Relaxed structures: P6/mmm LaCu2(10-10) on Pbam PbZrO3(100)

6 cells of LaCu2(10-10) on 1 of PbZrO3(100), with [1-210] along [001]; the film is strained by +2.3% and −4.4% in the plane and +2.3% along its normal. The learned potential PET-MAD placed the film on the substrate, for up to three pairs of terminations. DFT then relaxed up to 6 Å on each side of the interface, with the rest of the substrate held and the rest of the film rigid, and the same atoms of each slab alone.

The slab of Pbam PbZrO3(100) alone (84 O, 28 Pb and 28 Zr atoms), relaxed in r2SCAN+rVV10:
140
Lattice="8.193 0 0 0 11.8044 0 0 0 34.56" pbc="T T F"
O 0.011 1.425 6.54
O 4.096 1.377 6.603
Zr 6.126 1.264 7.143
Zr 2.069 1.296 7.155
Pb 8.155 4.048 7.298
Pb 4.178 4.566 7.358
Pb 8.129 7.485 8.004
O 6.296 2.93 8.121
O 1.898 2.95 8.167
O 2.515 5.718 8.341
O 5.842 5.673 8.32
O 2.061 11.709 8.431
O 6.102 11.785 8.518
O 6.601 8.797 8.624
O 1.728 8.575 8.849
O 0.02 4.567 9.517
Pb 3.655 7.378 9.491
O 4.118 3.993 9.738
Zr 6.157 10.19 9.904
Zr 1.995 10.26 9.924
Zr 2.071 4.438 9.964
Zr 6.132 4.52 9.991
O 4.073 9.98 10.078
Pb 8.167 1.464 10.239
Pb 4.146 1.39 10.28
O 8.188 10.736 10.35
O 6.383 2.796 11.184
O 1.809 2.853 11.236
O 2.296 5.982 11.278
O 2.432 0.032 11.393
O 5.747 0.02 11.41
O 5.976 5.851 11.45
O 1.865 9.049 11.686
O 6.354 9.026 11.652
O 0 1.11 12.577
Pb 0 10.284 12.632
Pb 4.096 10.354 12.59
O 4.096 1.858 12.72
Zr 2.051 7.371 12.821
Zr 6.142 7.371 12.821
Zr 2.051 1.469 12.921
Zr 6.142 1.469 12.921
O 4.096 7.76 13.023
Pb 0 4.382 13.11
Pb 4.096 4.452 13.153
O 0 7.013 13.165
O 1.786 3.086 14.16
O 6.407 3.086 14.16
O 2.232 0 14.341
O 5.961 0 14.341
O 2.439 5.902 14.341
O 5.754 5.902 14.341
O 1.786 8.718 14.523
O 6.407 8.718 14.523
O 0 4.792 15.517
Pb 4.096 7.352 15.53
Pb 0 7.422 15.573
O 4.096 4.045 15.66
Zr 2.051 10.335 15.762
Zr 6.142 10.335 15.762
Zr 2.051 4.433 15.861
Zr 6.142 4.433 15.861
O 4.096 9.947 15.963
Pb 0 1.52 16.05
Pb 4.096 1.45 16.093
O 0 10.694 16.106
O 1.786 2.816 17.1
O 6.407 2.816 17.1
O 2.439 0 17.282
O 5.754 0 17.282
O 2.232 5.902 17.282
O 5.961 5.902 17.282
O 1.786 8.989 17.463
O 6.407 8.989 17.463
O 0 1.11 18.457
Pb 0 10.284 18.513
Pb 4.096 10.354 18.47
O 4.096 1.858 18.6
Zr 2.051 7.371 18.702
Zr 6.142 7.371 18.702
Zr 2.051 1.469 18.802
Zr 6.142 1.469 18.802
O 4.096 7.76 18.903
Pb 0 4.382 18.991
Pb 4.096 4.452 19.033
O 0 7.013 19.046
O 1.786 3.086 20.04
O 6.407 3.086 20.04
O 2.232 0 20.222
O 5.961 0 20.222
O 2.439 5.902 20.222
O 5.754 5.902 20.222
O 1.786 8.718 20.404
O 6.407 8.718 20.404
O 0 4.792 21.398
Pb 4.096 7.352 21.41
O 4.096 4.045 21.54
Pb 0 7.422 21.453
Zr 2.051 10.335 21.642
Zr 6.142 10.335 21.642
Zr 2.051 4.433 21.742
Zr 6.142 4.433 21.742
O 4.096 9.947 21.844
Pb 0.02 1.517 21.862
Pb 4.108 1.5 21.991
O 8.192 10.664 21.97
O 6.325 2.73 22.846
O 1.854 2.749 22.876
O 2.235 5.932 23.134
O 2.427 11.756 23.177
O 5.771 11.75 23.187
O 5.881 5.795 23.315
O 6.376 8.933 23.333
O 1.799 8.98 23.373
O 0.014 1.07 24.185
Pb 0.039 10.35 24.321
Pb 4.054 10.426 24.276
O 4.125 1.825 24.466
Zr 6.221 1.522 24.622
Zr 2.032 1.613 24.646
Zr 2.062 7.291 24.566
Zr 6.128 7.367 24.608
O 4.07 7.788 24.861
O 8.169 7.198 25.046
Pb 4.572 4.431 25.061
O 6.479 3.242 25.671
O 1.558 3.041 25.886
O 2.097 0.046 26.051
O 6.15 0.076 26.111
O 5.678 6.087 26.246
O 2.251 6.213 26.32
O 6.33 8.85 26.384
O 1.865 8.923 26.389
Pb 0.045 4.351 26.529
Pb 4.021 7.283 27.199
Pb 0.119 7.679 27.246
Zr 6.154 10.495 27.405
Zr 2.066 10.556 27.419
O 4.11 10.424 27.943
O 0.006 10.427 28.033

The strained slab of P6/mmm LaCu2(10-10) alone (48 Cu and 24 La atoms), relaxed in r2SCAN+rVV10:
72
Lattice="8.193 0 0 0 11.8044 0 0 0 26.88" pbc="T T F"
La 0.01 0.956 6.667
La 4.107 0.957 6.665
La 0.011 4.891 6.666
La 4.107 4.891 6.666
La 0.01 8.826 6.666
La 4.106 8.826 6.667
Cu 2.058 2.924 7.607
Cu 6.155 2.925 7.606
Cu 2.058 6.86 7.607
Cu 6.155 6.86 7.606
Cu 2.058 10.794 7.607
Cu 6.154 10.794 7.607
Cu 0.01 2.931 8.992
Cu 4.107 2.928 8.991
Cu 0.01 6.865 8.991
Cu 4.106 6.864 8.992
Cu 0.009 10.797 8.992
Cu 4.106 10.801 8.992
La 2.057 0.966 10.264
La 6.154 0.966 10.264
La 2.058 4.9 10.264
La 6.154 4.9 10.264
La 2.058 8.835 10.264
La 6.153 8.835 10.264
Cu 0.01 2.936 11.479
Cu 4.106 2.935 11.479
Cu 0.01 6.87 11.479
Cu 4.106 6.87 11.48
Cu 0.009 10.804 11.479
Cu 4.106 10.806 11.479
Cu 2.058 2.939 12.798
Cu 6.154 2.939 12.798
Cu 2.058 6.874 12.798
Cu 6.154 6.874 12.798
Cu 2.058 10.808 12.798
Cu 6.154 10.808 12.798
La 0.011 0.971 14.039
La 4.108 0.971 14.039
La 0.011 4.905 14.039
La 4.108 4.905 14.039
La 0.011 8.84 14.039
La 4.108 8.84 14.039
Cu 2.057 2.937 15.278
Cu 6.154 2.937 15.278
Cu 2.057 6.872 15.278
Cu 6.154 6.872 15.278
Cu 2.057 10.807 15.278
Cu 6.154 10.807 15.278
Cu 0.009 2.937 16.559
Cu 4.106 2.937 16.559
Cu 0.009 6.872 16.559
Cu 4.106 6.872 16.559
Cu 0.009 10.806 16.559
Cu 4.106 10.806 16.559
La 2.058 0.966 17.823
La 6.154 0.966 17.823
La 2.058 4.901 17.823
La 6.154 4.901 17.823
La 2.058 8.836 17.823
La 6.154 8.836 17.823
Cu 0.009 2.936 19.004
Cu 4.106 2.936 19.004
Cu 0.009 6.871 19.004
Cu 4.106 6.871 19.004
Cu 0.009 10.806 19.004
Cu 4.106 10.806 19.004
Cu 2.057 2.938 20.143
Cu 6.154 2.938 20.143
Cu 2.057 6.873 20.143
Cu 6.154 6.873 20.143
Cu 2.057 10.807 20.143
Cu 6.154 10.807 20.143

The interface (48 Cu, 24 La, 84 O, 28 Pb and 28 Zr atoms), relaxed in r2SCAN+rVV10:
212
Lattice="8.193 0 0 0 11.8044 0 0 0 50.4" pbc="T T F"
O 0.011 1.425 7.645
O 4.096 1.377 7.709
Zr 6.126 1.264 8.249
Zr 2.069 1.296 8.26
Pb 8.155 4.048 8.403
Pb 4.178 4.566 8.464
Pb 8.129 7.485 9.109
O 6.296 2.93 9.227
O 1.898 2.95 9.273
O 2.515 5.718 9.446
O 5.842 5.673 9.425
O 2.061 11.709 9.536
O 6.102 11.785 9.623
O 6.601 8.797 9.729
O 1.728 8.575 9.954
O 0.02 4.567 10.623
Pb 3.655 7.378 10.596
O 4.118 3.993 10.843
Zr 6.157 10.19 11.009
Zr 1.995 10.26 11.03
Zr 2.071 4.438 11.069
Zr 6.132 4.52 11.097
O 4.073 9.98 11.183
Pb 8.167 1.464 11.344
Pb 4.146 1.39 11.386
O 8.188 10.736 11.455
O 6.383 2.796 12.29
O 1.809 2.853 12.341
O 2.296 5.982 12.383
O 2.432 0.032 12.499
O 5.747 0.02 12.515
O 5.976 5.851 12.556
O 1.865 9.049 12.791
O 6.354 9.026 12.757
O 0 1.11 13.682
Pb 0 10.284 13.738
Pb 4.096 10.354 13.695
O 4.096 1.858 13.825
Zr 2.051 7.371 13.927
Zr 6.142 7.371 13.927
Zr 2.051 1.469 14.027
Zr 6.142 1.469 14.027
O 4.096 7.76 14.128
Pb 0 4.382 14.215
Pb 4.096 4.452 14.258
O 0 7.013 14.271
O 1.786 3.086 15.265
O 6.407 3.086 15.265
O 2.232 0 15.447
O 5.961 0 15.447
O 2.439 5.902 15.447
O 5.754 5.902 15.447
O 1.786 8.718 15.628
O 6.407 8.718 15.628
O 0 4.792 16.623
Pb 4.096 7.352 16.635
Pb 0 7.422 16.678
O 4.096 4.045 16.765
Zr 2.051 10.335 16.867
Zr 6.142 10.335 16.867
Zr 2.051 4.433 16.967
Zr 6.142 4.433 16.967
O 4.096 9.947 17.068
Pb 0 1.52 17.156
Pb 4.096 1.45 17.198
O 0 10.694 17.211
O 1.786 2.816 18.205
O 6.407 2.816 18.205
O 2.439 0 18.387
O 5.754 0 18.387
O 2.232 5.902 18.387
O 5.961 5.902 18.387
O 1.786 8.989 18.569
O 6.407 8.989 18.569
O 0 1.11 19.563
Pb 0 10.284 19.618
Pb 4.096 10.354 19.576
O 4.096 1.858 19.705
Zr 2.051 7.371 19.807
Zr 6.142 7.371 19.807
Zr 2.051 1.469 19.907
Zr 6.142 1.469 19.907
O 4.096 7.76 20.009
Pb 0 4.382 20.096
Pb 4.096 4.452 20.139
O 0 7.013 20.151
O 1.786 3.086 21.146
O 6.407 3.086 21.146
O 2.232 0 21.327
O 5.961 0 21.327
O 2.439 5.902 21.327
O 5.754 5.902 21.327
O 1.786 8.718 21.509
O 6.407 8.718 21.509
O 0 4.792 22.503
Pb 4.096 7.352 22.516
O 4.096 4.045 22.646
Pb 0 7.422 22.559
Zr 2.051 10.335 22.747
Zr 6.142 10.335 22.747
Zr 2.051 4.433 22.847
Zr 6.142 4.433 22.847
O 4.096 9.947 22.949
Pb 4.031 1.403 23.098
Pb 0.029 1.49 23.06
O 0.011 10.665 23.097
O 1.821 2.798 24.081
O 2.441 0.026 24.227
O 5.833 0.061 24.21
O 6.105 5.983 24.152
O 6.481 2.972 24.279
O 2.229 5.788 24.389
O 1.866 9.076 24.506
O 6.373 9.074 24.484
O 0.018 1.05 25.351
O 4.112 7.736 25.448
Pb 4.016 10.123 25.366
Pb 8.167 10.241 25.442
O 4.119 1.786 25.571
Zr 6.141 1.459 25.729
Zr 2.043 7.365 25.731
Zr 6.114 7.35 25.681
Zr 2.024 1.475 25.802
O 0.021 7.251 25.868
Pb 3.729 4.441 26.004
Pb 7.815 4.436 26.038
O 5.915 5.64 26.898
O 2.024 3.107 27.004
O 1.96 11.78 27.216
O 6.055 11.751 27.239
O 6.727 2.742 27.274
O 2.642 6.1 27.312
O 2.181 8.786 27.396
O 6.113 8.594 27.492
Zr 5.843 10.245 28.477
Zr 1.75 10.318 28.46
Cu 6.218 1.367 28.657
Cu 2.553 2.794 28.833
Pb 0.924 5.664 28.788
Cu 3.295 7.455 28.8
Cu 7.441 3.422 29.047
Pb 5.389 5.506 29.009
Cu 7.439 7.847 29.015
O 7.919 10.132 29.081
O 3.805 10.539 29.122
Cu 3.72 0.768 29.3
Cu 4.922 2.973 29.865
Cu 1.422 1.005 30.341
Cu 1.437 7.849 30.426
Cu 5.383 7.854 30.409
Cu 1.203 3.674 30.597
Cu 5.581 0.387 30.716
La 3.59 9.931 31.496
La 7.677 9.982 31.483
La 3.354 5.938 31.62
La 7.546 6.025 31.732
La 7.342 2.159 31.903
La 3.343 2.096 32.052
Cu 1.353 0.086 32.798
Cu 5.402 4.159 32.95
Cu 5.481 7.949 32.885
Cu 1.399 8.004 32.892
Cu 1.302 4.079 33.018
Cu 5.475 11.784 33.056
Cu 3.429 7.957 34.229
Cu 7.522 7.982 34.23
Cu 7.562 0.055 34.282
Cu 3.379 4.136 34.313
Cu 7.438 4.102 34.309
Cu 3.353 11.791 34.281
La 1.342 2.072 35.528
La 5.439 2.072 35.528
La 1.342 6.007 35.528
La 5.439 6.007 35.528
La 1.342 9.942 35.528
La 5.439 9.942 35.528
Cu 3.388 0.104 36.768
Cu 7.485 0.104 36.768
Cu 3.388 4.039 36.768
Cu 7.485 4.039 36.768
Cu 3.388 7.973 36.768
Cu 7.485 7.973 36.768
Cu 1.34 0.105 38.081
Cu 5.437 0.105 38.081
Cu 1.34 4.04 38.081
Cu 5.437 4.04 38.081
Cu 1.34 7.975 38.081
Cu 5.437 7.975 38.081
La 3.387 2.067 39.278
La 7.483 2.067 39.278
La 3.387 6.002 39.278
La 7.483 6.002 39.278
La 3.387 9.937 39.278
La 7.483 9.937 39.278
Cu 1.343 0.103 40.568
Cu 5.439 0.103 40.568
Cu 1.343 4.038 40.568
Cu 5.439 4.038 40.568
Cu 1.343 7.973 40.568
Cu 5.439 7.973 40.568
Cu 3.391 0.1 41.928
Cu 7.488 0.1 41.928
Cu 3.391 4.035 41.928
Cu 7.488 4.035 41.928
Cu 3.391 7.97 41.928
Cu 7.488 7.97 41.928
La 1.344 2.068 42.825
La 5.44 2.068 42.825
La 1.344 6.003 42.825
La 5.44 6.003 42.825
La 1.344 9.937 42.825
La 5.44 9.937 42.825

The strained slab of P6/mmm LaCu2(10-10) alone (48 Cu and 24 La atoms), relaxed in r2SCAN+rVV10:
72
Lattice="8.193 0 0 0 11.8044 0 0 0 26.88" pbc="T T F"
Cu 3.441 1.273 6.629
Cu 3.28 6.324 6.773
Cu 7.497 6.461 6.772
Cu 3.3 3.783 6.916
Cu 7.428 4.006 6.954
Cu 5.433 2.644 7.058
Cu 5.345 5.069 7.284
Cu 1.325 4.893 7.659
Cu 1.594 0.229 7.789
Cu 5.38 0.321 7.789
Cu 1.326 7.443 7.827
Cu 5.396 7.478 7.754
La 3.41 9.827 8.675
La 7.505 9.799 8.676
La 7.607 1.962 9.099
La 3.471 1.982 9.296
La 7.418 6.027 9.433
La 3.422 6.057 9.459
Cu 1.361 4.007 10.235
Cu 1.345 8.227 10.207
Cu 5.455 8.265 10.193
Cu 1.355 11.563 10.183
Cu 5.502 11.56 10.168
Cu 5.483 3.924 10.39
Cu 3.428 11.673 11.542
Cu 7.519 11.748 11.541
Cu 7.55 3.929 11.624
Cu 3.385 3.988 11.649
Cu 3.407 8.195 11.578
Cu 7.499 8.167 11.576
La 1.368 2.058 12.849
La 5.464 2.058 12.849
La 1.368 5.993 12.849
La 5.464 5.993 12.849
La 1.368 9.927 12.849
La 5.464 9.927 12.849
Cu 3.414 0.089 14.089
Cu 7.51 0.089 14.089
Cu 3.414 4.024 14.089
Cu 7.51 4.024 14.089
Cu 3.414 7.959 14.089
Cu 7.51 7.959 14.089
Cu 1.366 0.091 15.402
Cu 5.463 0.091 15.402
Cu 1.366 4.026 15.402
Cu 5.463 4.026 15.402
Cu 1.366 7.961 15.402
Cu 5.463 7.961 15.402
La 3.413 2.053 16.599
La 7.509 2.053 16.599
La 3.413 5.988 16.599
La 7.509 5.988 16.599
La 3.413 9.923 16.599
La 7.509 9.923 16.599
Cu 1.369 0.089 17.89
Cu 5.465 0.089 17.89
Cu 1.369 4.024 17.89
Cu 5.465 4.024 17.89
Cu 1.369 7.958 17.89
Cu 5.465 7.958 17.89
Cu 3.417 0.086 19.249
Cu 7.513 0.086 19.249
Cu 3.417 4.021 19.249
Cu 7.513 4.021 19.249
Cu 3.417 7.955 19.249
Cu 7.513 7.955 19.249
La 1.369 2.053 20.146
La 5.466 2.053 20.146
La 1.369 5.988 20.146
La 5.466 5.988 20.146
La 1.369 9.923 20.146
La 5.466 9.923 20.146

The interface (48 Cu, 24 La, 84 O, 28 Pb and 28 Zr atoms), relaxed in r2SCAN+rVV10:
212
Lattice="8.193 0 0 0 11.8044 0 0 0 50.4" pbc="T T F"
O 0.007 1.377 7.685
O 4.104 1.502 7.74
Zr 2.041 1.475 8.278
Zr 6.163 1.473 8.277
Pb 8.182 10.057 8.362
Pb 4.089 4.586 8.552
O 2.058 3.02 9.389
O 6.141 3.011 9.397
O 6.246 11.742 9.474
O 1.964 11.758 9.489
O 2.587 5.87 9.681
O 5.597 5.867 9.681
O 1.409 8.964 9.664
O 6.775 8.955 9.664
Pb 4.096 7.162 10.828
Pb 8.192 7.52 10.763
O 4.095 3.99 11.027
O 8.192 4.584 11.022
Zr 2.071 10.354 11.037
Zr 6.12 10.352 11.039
Zr 1.996 4.463 11.065
Zr 6.194 4.461 11.064
O 4.096 9.983 11.158
Pb 8.191 1.55 11.306
Pb 4.093 1.709 11.375
O 0 10.818 11.449
O 1.896 2.721 12.295
O 6.296 2.724 12.299
O 2.292 5.879 12.55
O 5.897 5.881 12.548
O 1.703 8.872 12.566
O 6.491 8.872 12.565
O 2.407 11.7 12.611
O 5.786 11.702 12.607
O 0 1.11 13.686
Pb 0 10.284 13.741
Pb 4.096 10.354 13.699
O 4.096 1.858 13.828
Zr 2.051 7.371 13.93
Zr 6.142 7.371 13.93
Zr 2.051 1.469 14.03
Zr 6.142 1.469 14.03
O 4.096 7.76 14.132
Pb 0 4.382 14.219
Pb 4.096 4.452 14.262
O 0 7.013 14.274
O 1.786 3.086 15.269
O 6.407 3.086 15.269
O 2.232 0 15.45
O 5.961 0 15.45
O 2.439 5.902 15.45
O 5.754 5.902 15.45
O 1.786 8.718 15.632
O 6.407 8.718 15.632
O 0 4.792 16.626
Pb 4.096 7.352 16.639
Pb 0 7.422 16.682
O 4.096 4.045 16.769
Zr 2.051 10.335 16.87
Zr 6.142 10.335 16.87
Zr 2.051 4.433 16.97
Zr 6.142 4.433 16.97
O 4.096 9.947 17.072
Pb 0 1.52 17.159
Pb 4.096 1.45 17.202
O 0 10.694 17.215
O 1.786 2.816 18.209
O 6.407 2.816 18.209
O 2.439 0 18.39
O 5.754 0 18.39
O 2.232 5.902 18.39
O 5.961 5.902 18.39
O 1.786 8.989 18.572
O 6.407 8.989 18.572
O 0 1.11 19.566
Pb 0 10.284 19.622
Pb 4.096 10.354 19.579
O 4.096 1.858 19.709
Zr 2.051 7.371 19.811
Zr 6.142 7.371 19.811
Zr 2.051 1.469 19.911
Zr 6.142 1.469 19.911
O 4.096 7.76 20.012
Pb 0 4.382 20.099
Pb 4.096 4.452 20.142
O 0 7.013 20.155
O 1.786 3.086 21.149
O 6.407 3.086 21.149
O 2.232 0 21.331
O 5.961 0 21.331
O 2.439 5.902 21.331
O 5.754 5.902 21.331
O 1.786 8.718 21.512
O 6.407 8.718 21.512
O 0 4.792 22.507
Pb 4.096 7.352 22.519
O 4.096 4.045 22.649
Pb 0 7.422 22.562
Zr 2.051 10.335 22.751
Zr 6.142 10.335 22.751
Zr 2.051 4.433 22.851
Zr 6.142 4.433 22.851
O 4.096 9.947 22.952
Pb 4.165 1.41 23.069
Pb 0.04 1.545 23.096
O 0.001 10.61 23.129
O 6.362 2.77 24.04
O 2.42 0.058 24.222
O 1.719 2.935 24.239
O 2.133 5.968 24.186
O 5.798 11.787 24.256
O 5.937 5.798 24.361
O 6.33 9.016 24.472
O 1.902 9.107 24.519
Pb 4.054 10.097 25.336
Pb 8.136 10.043 25.43
O 0.028 1.106 25.46
O 4.128 1.835 25.461
O 4.113 7.754 25.529
Zr 6.206 1.41 25.742
Zr 2.1 7.335 25.715
Zr 2.096 1.46 25.768
Zr 6.15 7.295 25.768
O 0.001 7.371 25.775
Pb 4.461 4.255 25.853
Pb 0.645 4.495 26.44
O 6.263 3.119 26.858
O 2.522 5.803 27.005
O 2.07 2.931 27.204
O 2.125 0.063 27.323
O 5.94 0.172 27.384
O 5.871 5.975 27.351
O 6.039 8.832 27.362
O 1.898 8.699 27.463
Zr 1.441 10.356 28.359
Zr 5.472 10.362 28.394
Cu 7.494 5.795 28.661
Pb 4.043 5.888 28.721
Pb 6.848 3.211 28.948
Cu 2.772 3.392 28.951
Cu 6.911 8.036 29.009
O 7.622 10.488 29.032
Cu 2.867 0.982 29.075
O 3.514 10.191 29.074
Cu 7.234 0.658 29.152
Cu 2.949 8.177 29.204
Cu 0.789 7.439 30.089
Cu 0.867 4.652 30.243
Cu 4.984 1.005 30.367
Cu 4.704 3.83 30.431
Cu 5.048 8.11 30.508
Cu 1.023 0.522 30.563
La 7.321 10.087 31.43
La 3.207 10.286 31.472
La 6.956 6.194 31.708
La 2.971 6.212 31.772
La 2.796 2.327 31.894
La 7.083 2.261 31.937
Cu 5.082 0.309 32.844
Cu 0.877 4.389 32.835
Cu 0.98 8.159 32.779
Cu 4.985 4.207 32.9
Cu 5.066 8.29 32.936
Cu 0.96 0.186 32.975
Cu 7.078 0.226 34.249
Cu 3.039 0.26 34.248
Cu 2.984 8.232 34.209
Cu 7.144 8.211 34.205
Cu 2.942 4.308 34.28
Cu 7.066 4.282 34.276
La 0.943 2.285 35.49
La 5.04 2.285 35.49
La 0.943 6.22 35.49
La 5.04 6.22 35.49
La 0.943 10.155 35.49
La 5.04 10.155 35.49
Cu 2.989 0.317 36.729
Cu 7.086 0.317 36.729
Cu 2.989 4.252 36.729
Cu 7.086 4.252 36.729
Cu 2.989 8.186 36.729
Cu 7.086 8.186 36.729
Cu 0.941 0.318 38.043
Cu 5.038 0.318 38.043
Cu 0.941 4.253 38.043
Cu 5.038 4.253 38.043
Cu 0.941 8.188 38.043
Cu 5.038 8.188 38.043
La 2.988 2.28 39.239
La 7.084 2.28 39.239
La 2.988 6.215 39.239
La 7.084 6.215 39.239
La 2.988 10.15 39.239
La 7.084 10.15 39.239
Cu 0.944 0.316 40.53
Cu 5.04 0.316 40.53
Cu 0.944 4.251 40.53
Cu 5.04 4.251 40.53
Cu 0.944 8.186 40.53
Cu 5.04 8.186 40.53
Cu 2.992 0.313 41.89
Cu 7.089 0.313 41.89
Cu 2.992 4.248 41.89
Cu 7.089 4.248 41.89
Cu 2.992 8.183 41.89
Cu 7.089 8.183 41.89
La 0.945 2.281 42.787
La 5.041 2.281 42.787
La 0.945 6.216 42.787
La 5.041 6.216 42.787
La 0.945 10.15 42.787
La 5.041 10.15 42.787

The slab of Pbam PbZrO3(100) alone (84 O, 28 Pb and 28 Zr atoms), relaxed in r2SCAN+rVV10:
140
Lattice="8.193 0 0 0 11.8044 0 0 0 34.56" pbc="T T F"
O 0.007 1.377 6.564
O 4.104 1.502 6.619
Zr 2.041 1.475 7.157
Zr 6.163 1.473 7.156
Pb 8.182 10.057 7.241
Pb 4.089 4.586 7.431
O 2.058 3.02 8.268
O 6.141 3.011 8.276
O 6.246 11.742 8.353
O 1.964 11.758 8.368
O 1.409 8.964 8.543
O 6.775 8.955 8.543
O 2.587 5.87 8.56
O 5.597 5.867 8.56
Pb 8.192 7.52 9.642
Pb 4.096 7.162 9.707
O 4.095 3.99 9.906
Zr 1.996 4.463 9.944
Zr 6.194 4.461 9.943
O 8.192 4.584 9.901
Zr 2.071 10.354 9.916
Zr 6.12 10.352 9.918
O 4.096 9.983 10.037
Pb 8.191 1.55 10.185
Pb 4.093 1.709 10.254
O 0 10.818 10.328
O 1.896 2.721 11.174
O 6.296 2.724 11.178
O 2.292 5.879 11.429
O 5.897 5.881 11.427
O 1.703 8.872 11.445
O 6.491 8.872 11.444
O 2.407 11.7 11.49
O 5.786 11.702 11.486
O 0 1.11 12.565
Pb 0 10.284 12.62
Pb 4.096 10.354 12.577
O 4.096 1.858 12.707
Zr 2.051 7.371 12.809
Zr 6.142 7.371 12.809
Zr 2.051 1.469 12.909
Zr 6.142 1.469 12.909
O 4.096 7.76 13.011
Pb 0 4.382 13.098
Pb 4.096 4.452 13.14
O 0 7.013 13.153
O 1.786 3.086 14.148
O 6.407 3.086 14.148
O 2.232 0 14.329
O 5.961 0 14.329
O 2.439 5.902 14.329
O 5.754 5.902 14.329
O 1.786 8.718 14.511
O 6.407 8.718 14.511
O 0 4.792 15.505
Pb 4.096 7.352 15.518
O 4.096 4.045 15.648
Pb 0 7.422 15.56
Zr 2.051 10.335 15.749
Zr 6.142 10.335 15.749
Zr 2.051 4.433 15.849
Zr 6.142 4.433 15.849
Pb 0 1.52 16.038
O 4.096 9.947 15.951
Pb 4.096 1.45 16.081
O 0 10.694 16.093
O 1.786 2.816 17.088
O 6.407 2.816 17.088
O 2.439 0 17.269
O 5.754 0 17.269
O 2.232 5.902 17.269
O 5.961 5.902 17.269
O 1.786 8.989 17.451
O 6.407 8.989 17.451
O 0 1.11 18.445
Pb 0 10.284 18.501
Pb 4.096 10.354 18.458
O 4.096 1.858 18.588
Zr 2.051 7.371 18.69
Zr 6.142 7.371 18.69
Zr 2.051 1.469 18.789
Zr 6.142 1.469 18.789
O 4.096 7.76 18.891
Pb 0 4.382 18.978
Pb 4.096 4.452 19.021
O 0 7.013 19.034
O 1.786 3.086 20.028
O 6.407 3.086 20.028
O 2.232 0 20.21
O 5.961 0 20.21
O 2.439 5.902 20.21
O 5.754 5.902 20.21
O 1.786 8.718 20.391
O 6.407 8.718 20.391
O 0 4.792 21.386
Pb 0 7.422 21.441
Pb 4.096 7.352 21.398
O 4.096 4.045 21.528
Zr 2.051 10.335 21.63
Zr 6.142 10.335 21.63
Zr 2.051 4.433 21.73
Zr 6.142 4.433 21.73
O 4.096 9.947 21.831
Pb 4.095 1.336 21.865
Pb 0.001 1.438 21.986
O 0 10.639 21.972
O 2.381 0.137 23.018
O 5.809 0.137 23.018
O 1.655 2.959 23.134
O 6.538 2.959 23.134
O 2.257 5.92 23.128
O 5.939 5.919 23.129
O 1.893 9.124 23.392
O 6.303 9.123 23.389
O 8.191 0.966 24.273
Pb 4.095 10.052 24.289
O 4.098 7.784 24.396
Pb 0.001 10.227 24.374
O 4.095 1.834 24.511
Zr 2.092 1.459 24.626
Zr 6.097 1.46 24.623
Zr 2.017 7.356 24.592
Zr 6.18 7.358 24.59
O 0.002 7.337 24.692
Pb 8.191 4.238 24.805
Pb 4.101 4.68 24.797
O 1.411 2.84 25.985
O 6.77 2.846 25.982
O 2.647 5.992 25.991
O 5.553 5.993 25.99
O 1.966 0.04 26.175
O 6.237 0.049 26.182
O 2.24 8.793 26.282
O 5.96 8.796 26.278
Pb 8.181 1.698 27.234
Pb 4.1 7.191 27.215
Zr 2.069 10.34 27.396
Zr 6.131 10.34 27.396
O 0.003 10.376 27.937
O 4.1 10.371 27.999
